Monoclinic AuAgBr5 from first principles

AuAgBr5 was derived from AuAgF5 (P-1; itself a constructed crystal) by replacing F by Br.

How was it computed?
VASP relaxed the cell in r2SCAN, with PBE PAW potentials (Br, Ag, Au), a 520 eV cutoff, Gaussian smearing of 0.1 eV. That geometry also served for the hybrid HSE06 (VASP). A copy was also relaxed with PBEsol (VASP).

Computing times, on virtual CPUs of a shared AMD EPYC server
Method | k-points | One run
r2SCAN (VASP) | 9×7×6 | not given
r2SCAN (GPAW) | 9×7×6 | 32 min on 8 CPUs
PBEsol (VASP) | 9×7×6 | not given
HSE06 (VASP) | 8×6×6 | not given
One run is the wall time to compute the 7-atom cell from scratch, at fixed geometry with those k-points, plus any analysis of its bands, orbitals and charges, which differs between methods. HSE06 (VASP) takes its exact exchange from every second k-point along each axis.

An atom moved by 1.2 Å as the cell relaxed, so its bonds may not be those that it was built with. The cell's proportions changed by 122% as it relaxed. A machine-learned potential finds that this structure, once disturbed, distorts and gains at least 7 meV per atom. The formation energy's elemental references include the Br2 molecule. HSE06 tends to make a metal's bands too wide and its moments too large, so a GGA is often nearer to measurement. The density of states is a broadened average over interpolated bands, and can be 20% or more from the value at the Fermi level itself. A review of the runs doubts the density of states, as the average over energy may be far from the value at the Fermi level itself, and can even change the other way.

Where are the atoms?
The crystal is monoclinic (C2/m). Its primitive cell in POSCAR format:
AuAgBr5
1.0
4.8557 1.8152 -0.1604
0.2696 6.5786 -1.24
-1.5414 -2.5917 7.8569
Br Ag Au
5 1 1
Direct
0.5 0 0
0.1648 0.4638 0.7934
0.8352 0.5362 0.2066
0.1404 0.066 0.3467
0.8596 0.934 0.6533
0 0 0
0 0.5 0.5

What does the calculation predict?
Method | Formation energy (eV/atom) | Volume per atom (Å³) | Density of states at E_F (states/eV per atom)
r2SCAN | −0.367 | 33.36 | 0.29
HSE06 | n/a | n/a | 0.10
PBEsol | −0.307 | 31.57 | 0.34

It has no band gap in r2SCAN, and the states at the Fermi level are mainly Br p and Ag d. It has none in HSE06 either.

What is known of its stability?
At 0 K, the machine-learned potential SevenNet-0 finds a vibration that is very soft or unstable.